Relaxed point defects in Cu2InScO4 (P-3m1)

Each is one defect in a periodic cell, named by the atoms that it adds and removes. Nearby atoms may have rearranged, and its site needn't be the most stable one. Unless it was free, the lattice is the bulk crystal's, which may come from another functional.

One O vacancy (Cu18In9O35Sc9, charge +2), loosely relaxed in r2SCAN:
71
Lattice="9.7792 0 0 4.8896 8.4691 0 0 0 11.4601" pbc="T T T"
In 4.88 2.812 0.027
In 6.521 5.635 0.021
In 4.889 8.457 0.039
O 3.213 1.884 1.087
O 6.517 1.869 1.086
O 9.775 1.88 1.087
O 4.878 4.7 1.087
O 8.175 4.671 1.087
O 11.409 4.689 1.077
O 6.531 7.517 1.093
O 9.774 7.516 1.088
O 13.015 7.512 1.085
Cu 10.14 2.761 2.704
Cu 6.538 1.9 2.914
Cu 3.073 1.962 2.917
Cu 8.25 4.558 2.913
Cu 4.852 4.716 2.902
Cu 11.474 4.71 2.911
Cu 6.515 7.515 2.916
Cu 9.792 7.505 2.918
Cu 12.991 7.48 2.913
O 3.193 1.901 4.738
O 6.561 1.897 4.74
O 8.147 4.627 4.735
O 4.878 4.698 4.708
O 11.418 4.655 4.733
O 6.463 7.533 4.739
O 9.77 7.508 4.737
O 13.076 7.535 4.74
Sc 4.883 2.797 5.64
Sc 6.524 5.638 5.646
Sc 9.769 5.639 5.743
Sc 13.031 5.648 5.675
Sc 8.14 8.453 5.724
Sc 11.401 8.457 5.721
Sc 1.768 2.891 5.923
Sc 7.995 2.886 5.927
Sc 4.883 8.282 5.918
O 4.876 0.945 6.708
O 1.552 0.966 6.68
O 8.212 0.961 6.694
O 9.775 3.671 6.671
O 3.331 3.792 6.739
O 6.434 3.793 6.746
O 8.13 6.565 6.713
O 11.408 6.569 6.714
O 4.891 6.488 6.759
Cu 1.554 0.948 8.524
Cu 4.878 0.957 8.545
Cu 8.219 0.958 8.542
Cu 9.764 3.683 8.512
Cu 8.134 6.565 8.548
Cu 11.392 6.576 8.543
Cu 3.322 3.781 8.552
Cu 6.46 3.786 8.566
Cu 4.901 6.521 8.578
O 9.771 3.76 10.341
O 1.613 0.906 10.354
O 4.878 0.946 10.38
O 8.162 0.916 10.375
O 3.272 3.761 10.37
O 6.51 3.759 10.389
O 4.9 6.585 10.397
O 8.14 6.572 10.382
O 11.408 6.577 10.372
In 1.625 2.803 11.38
In 8.145 2.799 11.436
In 3.263 5.644 11.444
In 9.778 5.64 11.439
In 11.399 8.463 11.448
In 8.143 8.463 11.453

One O vacancy (Cu18In9O35Sc9, charge +1, atomic moments summing to 0.6 μB), loosely relaxed in r2SCAN:
71
Lattice="9.7792 0 0 4.8896 8.4691 0 0 0 11.4601" pbc="T T T"
In 9.774 0.006 0.022
In 4.883 2.814 0.02
In 6.517 5.637 0.019
In 13.032 5.637 0.016
O 3.226 1.872 1.078
O 6.527 1.869 1.085
O 9.781 1.888 1.112
O 4.883 4.695 1.09
O 8.163 4.674 1.079
O 11.386 4.67 1.074
O 6.518 7.53 1.089
O 9.771 7.516 1.091
O 13.024 7.527 1.09
Cu 3.111 1.91 2.914
Cu 6.591 1.894 2.917
Cu 8.261 4.549 2.911
Cu 11.321 4.539 2.911
Cu 4.885 4.7 2.912
Cu 9.779 7.527 2.924
Cu 6.51 7.584 2.917
Cu 13.019 7.557 2.92
Cu 9.931 2.279 3.009
O 3.263 1.893 4.734
O 6.528 1.897 4.738
O 4.891 4.71 4.728
O 8.145 4.706 4.731
O 11.42 4.72 4.731
O 6.504 7.535 4.738
O 9.779 7.533 4.743
O 13.054 7.537 4.741
Sc 3.263 0.008 5.731
Sc 6.519 0.009 5.728
Sc 4.89 2.819 5.702
Sc 6.533 5.655 5.689
Sc 9.781 5.655 5.738
Sc 13.032 5.656 5.701
Sc 1.717 2.885 5.771
Sc 8.063 2.887 5.792
Sc 4.892 8.354 5.818
O 1.563 0.989 6.66
O 4.89 0.952 6.732
O 8.219 0.987 6.67
O 9.784 3.695 6.66
O 3.277 3.78 6.723
O 6.504 3.78 6.729
O 4.892 6.563 6.742
O 8.146 6.592 6.724
O 11.414 6.594 6.728
Cu 1.568 0.97 8.501
Cu 8.21 0.972 8.514
Cu 9.775 3.679 8.497
Cu 3.268 3.761 8.545
Cu 8.147 6.571 8.547
Cu 4.886 0.955 8.557
Cu 6.516 3.762 8.55
Cu 4.891 6.563 8.565
Cu 11.405 6.574 8.551
O 1.618 0.917 10.34
O 9.769 3.754 10.331
O 4.882 0.941 10.389
O 8.151 0.923 10.354
O 3.261 3.759 10.375
O 6.514 3.757 10.382
O 4.886 6.583 10.395
O 8.139 6.571 10.38
O 11.409 6.573 10.383
In 8.156 2.8 11.446
In 11.39 2.801 11.42
In 9.774 5.634 11.446
In 8.141 8.459 11.452
In 11.402 8.46 11.453

One Cu vacancy (Cu17In9O36Sc9, charge -1), loosely relaxed in r2SCAN:
71
Lattice="9.7792 0 0 4.8896 8.4691 0 0 0 11.4601" pbc="T T T"
In 3.255 -0.001 0.003
In 6.52 0.001 0.003
In 9.778 5.645 0.002
In 9.778 0.027 0.056
In 8.176 2.801 0.059
In 11.378 2.803 0.06
O 3.289 1.88 1.082
O 6.485 1.88 1.085
O 9.776 1.874 1.062
O 4.887 4.701 1.063
O 8.134 4.729 1.079
O 11.419 4.731 1.081
O 6.534 7.499 1.082
O 9.776 7.528 1.084
O 13.018 7.501 1.082
Cu 3.395 1.892 2.914
Cu 6.381 1.897 2.916
Cu 4.89 4.695 2.907
Cu 8.103 4.818 2.909
Cu 11.453 4.828 2.911
Cu 6.605 7.422 2.913
Cu 12.948 7.42 2.914
Cu 9.777 7.529 2.922
O 3.276 1.88 4.727
O 6.503 1.881 4.729
O 4.89 4.701 4.732
O 8.147 4.717 4.722
O 11.413 4.718 4.724
O 6.532 7.515 4.727
O 9.779 7.528 4.737
O 13.027 7.515 4.728
O 9.78 1.879 4.788
Sc 3.258 0.003 5.728
Sc 6.523 0.003 5.728
Sc 9.78 0.046 5.67
Sc 8.194 2.8 5.67
Sc 11.368 2.8 5.671
Sc 3.262 5.643 5.747
Sc 6.52 5.643 5.745
Sc 9.78 5.642 5.726
Sc 4.89 2.826 5.753
O 1.65 0.931 6.728
O 4.891 0.933 6.736
O 8.132 0.93 6.728
O 3.253 3.762 6.725
O 6.529 3.762 6.723
O 9.781 3.789 6.73
O 4.891 6.59 6.72
O 8.157 6.59 6.732
O 11.404 6.59 6.733
Cu 1.67 0.93 8.546
Cu 8.11 0.931 8.547
Cu 3.231 3.754 8.54
Cu 6.551 3.752 8.538
Cu 9.779 3.819 8.548
Cu 4.889 6.589 8.535
Cu 8.167 6.584 8.548
Cu 11.39 6.584 8.549
Cu 4.889 0.925 8.552
O 1.649 0.928 10.377
O 4.888 0.929 10.38
O 8.128 0.926 10.378
O 3.231 3.747 10.378
O 6.549 3.747 10.376
O 9.779 3.787 10.379
O 4.888 6.613 10.373
O 8.157 6.589 10.378
O 11.4 6.59 10.378
In 4.89 2.823 11.431
In 3.261 5.644 11.433
In 6.514 5.643 11.431

One Sc vacancy (Cu18In9O36Sc8, charge -3), loosely relaxed in r2SCAN:
71
Lattice="9.7792 0 0 4.8896 8.4691 0 0 0 11.4601" pbc="T T T"
In 6.519 0.001 0
In 8.149 2.822 -0.001
In 9.777 5.646 0.018
O 3.269 1.889 1.066
O 6.507 1.888 1.067
O 9.777 1.881 1.052
O 4.887 4.692 1.065
O 8.141 4.702 1.067
O 11.413 4.701 1.065
O 6.517 7.528 1.053
O 9.776 7.535 1.065
O 13.036 7.528 1.053
Cu 3.308 1.911 2.905
Cu 6.468 1.913 2.907
Cu 9.778 2.044 2.878
Cu 4.89 4.645 2.905
Cu 8.151 4.706 2.913
Cu 11.403 4.708 2.911
Cu 6.66 7.447 2.879
Cu 12.896 7.448 2.88
Cu 9.779 7.523 2.912
O 9.78 2.16 4.64
O 6.759 7.392 4.641
O 12.808 7.395 4.643
O 3.283 1.895 4.7
O 6.496 1.895 4.701
O 4.89 4.678 4.7
O 8.149 4.705 4.723
O 11.408 4.706 4.722
O 9.781 7.528 4.722
Sc 3.196 0.003 5.728
Sc 6.586 0.001 5.728
Sc 1.599 2.768 5.726
Sc 8.183 2.767 5.728
Sc 9.779 5.647 5.676
Sc 3.292 5.703 5.728
Sc 6.488 5.704 5.727
Sc 4.891 2.824 5.778
O 4.89 0.943 6.734
O 3.261 3.766 6.733
O 6.521 3.766 6.733
O 1.863 1.078 6.812
O 7.913 1.079 6.816
O 9.782 3.793 6.754
O 4.89 6.311 6.815
O 8.175 6.577 6.753
O 11.387 6.577 6.753
Cu 4.888 0.943 8.544
Cu 3.262 3.763 8.543
Cu 6.52 3.764 8.543
Cu 9.778 3.824 8.549
Cu 8.199 6.558 8.548
Cu 11.362 6.562 8.548
Cu 1.774 1.024 8.576
Cu 8.006 1.022 8.579
Cu 4.888 6.426 8.577
O 1.631 0.944 10.403
O 4.888 0.933 10.39
O 8.149 0.941 10.406
O 3.253 3.769 10.389
O 6.526 3.77 10.39
O 9.778 3.776 10.389
O 4.888 6.587 10.404
O 8.16 6.582 10.388
O 11.398 6.582 10.389
In 4.889 2.822 11.435
In 3.253 0 11.459
In 11.407 2.822 11.458
In 13.038 5.648 11.459
In 6.517 5.651 11.459
In 4.891 8.468 11.458

One Sc vacancy (Cu18In9O36Sc8, charge -2, atomic moments summing to 1.1 μB), loosely relaxed in r2SCAN:
71
Lattice="9.7792 0 0 4.8896 8.4691 0 0 0 11.4601" pbc="T T T"
In 8.149 2.824 -0.001
In 9.776 5.645 0.02
O 3.271 1.89 1.068
O 6.507 1.887 1.067
O 9.777 1.882 1.053
O 4.886 4.692 1.066
O 8.14 4.702 1.071
O 11.413 4.701 1.074
O 6.52 7.527 1.058
O 9.774 7.535 1.071
O 13.035 7.528 1.051
Cu 3.313 1.912 2.906
Cu 6.469 1.911 2.904
Cu 9.779 2.051 2.877
Cu 4.888 4.648 2.904
Cu 8.149 4.707 2.915
Cu 11.4 4.708 2.917
Cu 6.674 7.439 2.881
Cu 12.89 7.44 2.874
Cu 9.774 7.522 2.915
O 9.78 2.159 4.636
O 6.755 7.395 4.639
O 12.807 7.395 4.635
O 3.283 1.896 4.699
O 6.497 1.893 4.697
O 4.89 4.679 4.697
O 8.149 4.705 4.724
O 11.409 4.705 4.723
O 9.778 7.528 4.723
Sc 3.195 0.005 5.732
Sc 1.599 2.765 5.729
Sc 8.183 2.767 5.726
Sc 9.778 5.646 5.686
Sc 6.488 5.703 5.73
Sc 13.072 5.707 5.725
Sc 11.476 8.467 5.723
Sc 4.893 2.825 5.769
O 4.893 0.943 6.733
O 3.261 3.767 6.73
O 6.522 3.765 6.732
O 1.863 1.077 6.819
O 7.915 1.076 6.82
O 9.781 3.792 6.757
O 4.89 6.312 6.82
O 8.173 6.579 6.758
O 11.388 6.576 6.754
Cu 4.892 0.946 8.54
Cu 3.266 3.764 8.536
Cu 6.52 3.764 8.54
Cu 11.356 6.559 8.549
Cu 1.779 1.031 8.58
Cu 7.994 1.029 8.578
Cu 9.78 3.821 8.551
Cu 4.888 6.418 8.578
Cu 8.197 6.561 8.551
O 1.632 0.945 10.403
O 4.889 0.933 10.383
O 8.147 0.941 10.402
O 3.253 3.769 10.38
O 6.526 3.769 10.385
O 9.78 3.777 10.389
O 4.888 6.587 10.402
O 8.159 6.583 10.389
O 11.396 6.58 10.387
In 4.889 2.823 11.435
In 3.254 0.002 11.458
In 1.629 2.822 11.458
In 6.517 5.65 11.458
In 13.037 5.648 11.457
In 4.892 8.468 11.458
In 11.407 8.468 11.459

One In vacancy (Cu18In8O36Sc9, charge -3), loosely relaxed in r2SCAN:
71
Lattice="9.7792 0 0 4.8896 8.4691 0 0 0 11.4601" pbc="T T T"
In 9.78 5.645 0.039
O 3.291 1.899 1.104
O 6.487 1.899 1.104
O 4.888 4.667 1.105
O 8.129 4.694 1.07
O 11.43 4.693 1.071
O 9.779 7.55 1.071
O 9.778 2.1 1.168
O 6.701 7.42 1.164
O 12.862 7.424 1.159
Cu 3.313 1.911 2.918
Cu 6.471 1.91 2.918
Cu 9.778 2.06 2.942
Cu 4.89 4.646 2.92
Cu 8.141 4.7 2.898
Cu 11.417 4.701 2.898
Cu 6.671 7.439 2.939
Cu 12.89 7.441 2.935
Cu 9.78 7.534 2.899
O 3.273 1.886 4.743
O 6.512 1.886 4.744
O 4.892 4.691 4.745
O 8.151 4.702 4.728
O 11.414 4.702 4.728
O 9.782 7.528 4.728
O 9.783 1.886 4.755
O 6.528 7.523 4.753
O 13.035 7.523 4.751
Sc 1.636 2.824 5.727
Sc 4.893 2.822 5.749
Sc 8.151 2.824 5.727
Sc 3.26 5.642 5.726
Sc 6.525 5.642 5.726
Sc 9.782 5.644 5.708
Sc 4.893 8.468 5.72
Sc 8.156 8.468 5.726
Sc 11.408 8.467 5.727
O 1.637 0.941 6.695
O 4.892 0.937 6.729
O 8.15 0.941 6.692
O 3.26 3.765 6.729
O 6.526 3.765 6.729
O 9.783 3.774 6.711
O 4.893 6.585 6.69
O 8.163 6.581 6.712
O 11.403 6.581 6.712
Cu 1.783 1.027 8.509
Cu 7.997 1.029 8.504
Cu 9.78 3.822 8.537
Cu 4.892 6.405 8.5
Cu 8.202 6.556 8.538
Cu 11.359 6.557 8.538
Cu 4.889 0.932 8.56
Cu 3.256 3.766 8.559
Cu 6.528 3.769 8.56
O 1.811 1.044 10.285
O 7.962 1.049 10.279
O 9.781 3.802 10.35
O 4.89 6.363 10.275
O 4.889 0.918 10.387
O 3.241 3.773 10.386
O 6.538 3.773 10.387
O 8.185 6.567 10.351
O 11.376 6.567 10.35
In 4.889 2.822 11.419
In 6.596 0 11.454
In 1.592 2.755 11.455
In 8.187 2.757 11.454
In 3.299 5.711 11.454
In 6.482 5.71 11.455
In 8.072 8.468 11.455

One In vacancy (Cu18In8O36Sc9, charge -2, atomic moments summing to 1 μB), relaxed in r2SCAN:
71
Lattice="9.7792 0 0 4.8896 8.4691 0 0 0 11.4601" pbc="T T T"
In 9.778 5.644 0.037
O 3.293 1.9 1.106
O 6.489 1.897 1.104
O 4.888 4.671 1.106
O 8.129 4.696 1.072
O 11.43 4.695 1.074
O 9.779 7.55 1.075
O 9.78 2.098 1.168
O 6.701 7.424 1.164
O 12.861 7.424 1.161
Cu 3.314 1.911 2.918
Cu 6.477 1.904 2.916
Cu 9.784 2.058 2.939
Cu 4.888 4.651 2.918
Cu 8.141 4.701 2.897
Cu 11.419 4.699 2.897
Cu 6.678 7.439 2.935
Cu 12.881 7.432 2.933
Cu 9.779 7.532 2.898
O 3.274 1.887 4.741
O 6.512 1.884 4.74
O 4.892 4.692 4.741
O 8.151 4.702 4.726
O 11.413 4.702 4.725
O 6.529 7.524 4.749
O 9.782 7.528 4.725
O 13.034 7.523 4.747
O 9.783 1.886 4.752
Sc 3.266 0 5.726
Sc 1.635 2.824 5.726
Sc 4.895 2.822 5.745
Sc 8.15 2.825 5.725
Sc 3.261 5.642 5.726
Sc 6.525 5.641 5.727
Sc 9.781 5.644 5.712
Sc 4.893 8.468 5.721
Sc 11.409 8.468 5.727
O 1.638 0.943 6.7
O 4.893 0.938 6.732
O 8.149 0.941 6.698
O 3.262 3.765 6.73
O 6.526 3.765 6.731
O 9.783 3.773 6.714
O 4.893 6.585 6.694
O 8.162 6.583 6.714
O 11.403 6.581 6.713
Cu 1.793 1.037 8.512
Cu 7.992 1.027 8.51
Cu 9.782 3.815 8.538
Cu 4.886 6.408 8.505
Cu 8.197 6.561 8.538
Cu 11.357 6.557 8.537
Cu 4.89 0.933 8.561
Cu 3.253 3.768 8.559
Cu 6.529 3.769 8.561
O 1.811 1.044 10.284
O 7.963 1.045 10.281
O 9.781 3.797 10.349
O 4.888 6.365 10.277
O 8.181 6.568 10.349
O 11.375 6.565 10.348
O 4.888 0.916 10.382
O 3.24 3.77 10.382
O 6.538 3.771 10.385
In 4.89 2.822 11.42
In 1.594 2.758 11.458
In 8.186 2.758 11.456
In 3.297 5.709 11.452
In 6.482 5.709 11.453
In 8.076 8.468 11.456
In 11.482 8.467 11.454

One interstitial O atom (Cu18In9O37Sc9, charge -2), loosely relaxed in r2SCAN:
73
Lattice="9.7792 0 0 4.8896 8.4691 0 0 0 11.4601" pbc="T T T"
In 4.886 2.823 0.062
In 9.779 5.646 0.111
In 14.666 8.468 0.211
O 9.771 1.97 1.045
O 6.592 7.48 1.046
O 12.959 7.481 1.048
O 3.243 1.872 1.083
O 6.531 1.876 1.082
O 4.888 4.721 1.08
O 8.111 4.685 1.076
O 11.445 4.685 1.075
O 9.776 7.569 1.076
Cu 3.254 1.876 2.926
Cu 6.546 1.893 2.926
Cu 9.739 2.039 2.919
Cu 4.905 4.73 2.925
Cu 8.113 4.688 2.925
Cu 11.462 4.701 2.924
Cu 6.637 7.413 2.921
Cu 12.891 7.418 2.92
Cu 9.785 7.567 2.923
O 0.003 0.002 3.194
O 3.255 1.878 4.748
O 6.535 1.881 4.75
O 9.78 2.115 4.777
O 4.895 4.718 4.75
O 8.136 4.698 4.759
O 11.434 4.699 4.756
O 6.72 7.413 4.782
O 12.846 7.413 4.777
O 9.785 7.551 4.753
Sc 0.004 0.004 5.218
Sc 4.895 2.826 5.686
Sc 9.786 5.651 5.669
Sc 8.172 2.829 5.8
Sc 11.398 2.827 5.792
Sc 6.536 5.662 5.801
Sc 13.036 5.66 5.802
Sc 8.148 8.459 5.795
Sc 11.421 8.461 5.797
O 1.584 0.915 6.695
O 8.204 0.915 6.699
O 4.895 6.647 6.697
O 4.896 0.974 6.755
O 3.29 3.75 6.755
O 6.496 3.75 6.757
O 9.788 3.831 6.784
O 8.212 6.562 6.786
O 11.361 6.564 6.786
Cu 1.52 0.878 8.53
Cu 8.262 0.875 8.533
Cu 4.89 6.719 8.529
Cu 4.89 0.985 8.557
Cu 3.296 3.73 8.556
Cu 6.483 3.743 8.558
Cu 9.786 3.905 8.579
Cu 8.277 6.522 8.58
Cu 11.295 6.532 8.58
O 1.587 0.919 10.383
O 8.188 0.917 10.384
O 4.887 0.966 10.388
O 3.279 3.748 10.386
O 6.495 3.751 10.387
O 9.781 3.818 10.398
O 4.887 6.635 10.38
O 8.196 6.561 10.398
O 11.363 6.564 10.399
In 3.251 0 11.426
In 6.522 0.002 11.428
In 8.149 2.821 11.423
In 11.405 2.818 11.43
In 3.262 5.648 11.422
In 6.515 5.649 11.423

One interstitial O atom (Cu18In9O37Sc9, charge -1, atomic moments summing to 1 μB), loosely relaxed in r2SCAN:
73
Lattice="9.7792 0 0 4.8896 8.4691 0 0 0 11.4601" pbc="T T T"
In 4.882 2.814 0.061
In 9.776 5.646 0.094
In 14.666 8.467 0.171
O 3.231 1.865 1.078
O 6.53 1.869 1.077
O 9.762 1.964 1.067
O 4.883 4.719 1.073
O 8.116 4.685 1.087
O 11.434 4.683 1.082
O 6.581 7.474 1.064
O 12.977 7.489 1.057
O 9.773 7.561 1.084
Cu 3.26 1.884 2.915
Cu 6.522 1.882 2.916
Cu 9.727 2.014 2.932
Cu 4.886 4.712 2.913
Cu 8.11 4.685 2.925
Cu 11.47 4.705 2.921
Cu 6.607 7.416 2.929
Cu 12.951 7.459 2.921
Cu 9.805 7.578 2.922
O 0.108 0.077 3.187
O 3.245 1.874 4.737
O 6.536 1.882 4.739
O 4.896 4.718 4.736
O 8.129 4.693 4.75
O 11.435 4.694 4.746
O 9.783 7.555 4.746
O 9.769 2.094 4.775
O 6.693 7.415 4.772
O 12.899 7.444 4.77
Sc 0.017 0.012 5.329
Sc 4.89 2.824 5.677
Sc 9.786 5.65 5.674
Sc 8.154 2.827 5.816
Sc 11.407 2.829 5.805
Sc 6.523 5.65 5.812
Sc 13.046 5.663 5.791
Sc 8.151 8.465 5.802
Sc 11.429 8.466 5.789
O 1.577 0.912 6.705
O 8.212 0.915 6.708
O 4.897 0.971 6.745
O 3.289 3.755 6.748
O 4.897 6.654 6.708
O 6.488 3.748 6.755
O 9.786 3.823 6.774
O 8.202 6.564 6.771
O 11.371 6.567 6.764
Cu 1.529 0.883 8.542
Cu 8.252 0.883 8.542
Cu 4.891 6.705 8.54
Cu 4.89 0.989 8.552
Cu 3.303 3.735 8.554
Cu 6.462 3.732 8.559
Cu 9.783 3.88 8.574
Cu 8.249 6.535 8.572
Cu 11.318 6.537 8.565
O 1.589 0.917 10.394
O 8.185 0.919 10.39
O 4.886 0.959 10.383
O 3.275 3.749 10.386
O 6.49 3.748 10.387
O 9.774 3.809 10.395
O 4.888 6.628 10.387
O 8.186 6.561 10.393
O 11.365 6.563 10.389
In 8.142 2.821 11.421
In 11.398 2.821 11.428
In 6.516 5.643 11.421
In 13.032 5.65 11.426
In 8.144 8.46 11.427
In 11.409 8.463 11.43

One interstitial Cu atom (Cu19In9O36Sc9, charge +1), loosely relaxed in r2SCAN:
73
Lattice="9.7792 0 0 4.8896 8.4691 0 0 0 11.4601" pbc="T T T"
In -0.001 0 0.015
In 3.256 0.002 0.019
In 6.521 0.001 0.001
In 1.628 2.821 0.017
In 9.778 5.645 0.003
In 13.039 5.648 0.002
O 3.297 1.906 1.087
O 6.52 1.893 1.082
O 9.74 1.903 1.081
O 4.898 4.7 1.081
O 8.137 4.698 1.078
O 11.408 4.704 1.081
O 6.517 7.484 1.08
O 9.778 7.529 1.08
O 13.037 7.528 1.082
Cu 6.524 1.914 2.916
Cu 3.52 2.047 2.901
Cu 9.528 2.052 2.897
Cu 4.915 4.694 2.916
Cu 8.127 4.693 2.914
Cu 11.409 4.707 2.907
Cu 6.538 7.225 2.895
Cu 9.779 7.525 2.907
Cu 13.028 7.522 2.909
Cu 1.629 0.94 3.742
O 3.266 1.889 4.726
O 6.524 1.888 4.734
O 9.787 1.884 4.724
O 4.898 4.706 4.733
O 8.148 4.704 4.731
O 11.413 4.687 4.729
O 6.526 7.536 4.722
O 9.765 7.54 4.728
O 13.06 7.54 4.731
Sc 4.909 2.835 5.738
Sc 8.142 2.833 5.734
Sc 6.523 5.636 5.735
Sc 9.788 5.652 5.707
Sc 13.035 5.652 5.71
Sc 11.411 8.463 5.711
Sc 11.415 2.877 5.836
Sc 8.197 8.449 5.833
Sc 14.631 8.447 5.835
O 1.635 0.946 6.733
O 4.912 0.953 6.731
O 8.136 0.953 6.727
O 3.281 3.78 6.733
O 6.528 3.771 6.726
O 9.767 3.78 6.729
O 4.892 6.571 6.729
O 8.156 6.573 6.729
O 11.411 6.589 6.714
Cu 4.893 0.932 8.549
Cu 8.124 0.939 8.544
Cu 6.522 3.766 8.541
Cu 9.781 3.792 8.547
Cu 4.875 6.565 8.546
Cu 8.172 6.577 8.547
Cu 11.398 6.579 8.54
Cu 1.648 0.95 8.557
Cu 3.254 3.772 8.55
O 1.631 0.942 10.397
O 4.886 0.929 10.378
O 8.151 0.928 10.372
O 3.249 3.767 10.38
O 6.521 3.765 10.363
O 9.79 3.769 10.376
O 4.879 6.594 10.374
O 8.16 6.595 10.376
O 11.407 6.586 10.378
In 4.895 2.825 11.426
In 8.146 2.822 11.422
In 6.517 5.644 11.421

One interstitial Sc atom (Cu18In9O36Sc10, charge +3), loosely relaxed in r2SCAN:
73
Lattice="9.7792 0 0 4.8896 8.4691 0 0 0 11.4601" pbc="T T T"
In 6.517 -0.001 0.014
In 11.404 2.841 0.05
In 6.514 5.665 0
In 9.785 5.656 0.015
In 13.028 5.659 0.013
In 3.263 0.004 0.056
In 9.765 0.004 0.051
O 6.516 1.9 1.097
O 4.891 4.706 1.1
O 8.137 4.706 1.1
O 11.405 4.718 1.127
O 9.78 7.53 1.129
O 13.029 7.532 1.125
O 3.202 1.862 1.242
O 9.813 1.869 1.224
O 6.513 7.614 1.259
Cu 6.523 1.929 2.917
Cu 3.945 2.296 2.945
Cu 9.139 2.313 2.944
Cu 4.918 4.693 2.919
Cu 8.126 4.692 2.918
Cu 6.555 6.715 2.945
Cu 13.013 7.514 2.95
Cu 11.401 4.717 2.951
Cu 9.784 7.515 2.953
Sc 1.649 0.921 3.305
O 3.076 1.763 4.587
O 9.984 1.761 4.585
O 6.528 7.74 4.592
O 6.525 1.888 4.728
O 4.9 4.701 4.73
O 8.144 4.697 4.73
O 11.411 4.672 4.772
O 9.753 7.537 4.773
O 13.072 7.539 4.771
Sc 9.792 5.649 5.744
Sc 13.034 5.651 5.743
Sc 11.415 8.454 5.737
Sc 4.918 2.834 5.758
Sc 8.127 2.834 5.761
Sc 6.522 5.615 5.765
Sc 11.413 2.855 5.903
Sc 8.185 8.444 5.915
Sc 14.645 8.448 5.906
O 4.893 0.981 6.733
O 8.16 0.98 6.729
O 3.298 3.737 6.731
O 9.747 3.735 6.731
O 6.523 3.76 6.714
O 4.933 6.568 6.739
O 8.114 6.562 6.744
O 11.412 6.586 6.731
O 1.636 0.94 6.814
Cu 6.517 3.764 8.545
Cu 1.65 0.955 8.649
Cu 4.86 0.976 8.565
Cu 8.166 0.982 8.561
Cu 3.276 3.723 8.563
Cu 9.754 3.744 8.563
Cu 4.944 6.578 8.571
Cu 8.104 6.574 8.576
Cu 11.399 6.584 8.552
O 4.871 0.945 10.407
O 8.16 0.946 10.402
O 3.25 3.759 10.406
O 6.516 3.778 10.379
O 9.782 3.763 10.403
O 4.899 6.608 10.413
O 8.136 6.606 10.417
O 11.405 6.594 10.386
O 1.628 0.948 10.483
In 4.88 2.824 11.447
In 8.15 2.825 11.44

One interstitial In atom (Cu18In10O36Sc9, charge +3), loosely relaxed in r2SCAN:
73
Lattice="9.7792 0 0 4.8896 8.4691 0 0 0 11.4601" pbc="T T T"
O 3.254 1.842 1.082
O 6.537 1.825 1.081
O 4.881 4.679 1.07
O 8.148 4.682 1.08
O 11.415 4.683 1.075
O 6.484 7.508 1.073
O 9.786 7.481 1.075
O 13.034 7.49 1.054
O 9.761 1.807 1.206
Cu 6.577 1.819 2.898
Cu 3.265 1.889 2.902
Cu 9.831 3.088 2.939
Cu 4.877 4.7 2.894
Cu 8.098 4.772 2.899
Cu 11.517 4.792 2.892
Cu 12.718 7.229 2.875
Cu 6.573 7.451 2.895
Cu 9.827 7.481 2.9
In 9.471 0.545 2.96
O 9.781 1.85 4.601
O 3.268 1.875 4.706
O 6.558 1.869 4.702
O 4.905 4.706 4.7
O 8.159 4.716 4.705
O 11.434 4.718 4.696
O 9.8 7.514 4.71
O 6.468 7.563 4.699
O 13.098 7.569 4.669
Sc 3.293 0.001 5.715
Sc 6.515 0.004 5.738
Sc 1.674 2.828 5.725
Sc 4.902 2.819 5.704
Sc 3.283 5.625 5.723
Sc 6.532 5.629 5.72
Sc 8.14 2.836 5.752
Sc 9.794 5.648 5.769
Sc 4.921 8.444 5.994
O 4.904 0.943 6.708
O 1.67 0.962 6.719
O 8.154 0.953 6.72
O 9.803 3.73 6.702
O 3.275 3.761 6.704
O 6.53 3.761 6.71
O 4.904 6.549 6.726
O 8.147 6.595 6.709
O 11.448 6.591 6.7
Cu 4.887 0.949 8.536
Cu 1.702 0.987 8.537
Cu 8.121 0.966 8.536
Cu 3.27 3.715 8.532
Cu 6.511 3.733 8.539
Cu 9.807 3.682 8.541
Cu 4.905 6.492 8.535
Cu 8.15 6.57 8.538
Cu 11.429 6.562 8.523
O 1.643 0.922 10.369
O 4.884 0.914 10.369
O 8.147 0.92 10.366
O 3.259 3.707 10.365
O 6.518 3.719 10.374
O 9.786 3.689 10.394
O 4.896 6.522 10.353
O 11.415 6.548 10.353
O 8.136 6.559 10.374
In 4.893 8.414 11.274
In 8.137 2.785 11.444
In 3.263 5.592 11.391
In 6.515 5.599 11.425
In 9.778 5.611 11.409
In 8.16 8.436 11.441
In 11.394 8.433 11.405
In 1.643 2.779 11.455
In 4.891 2.783 11.451
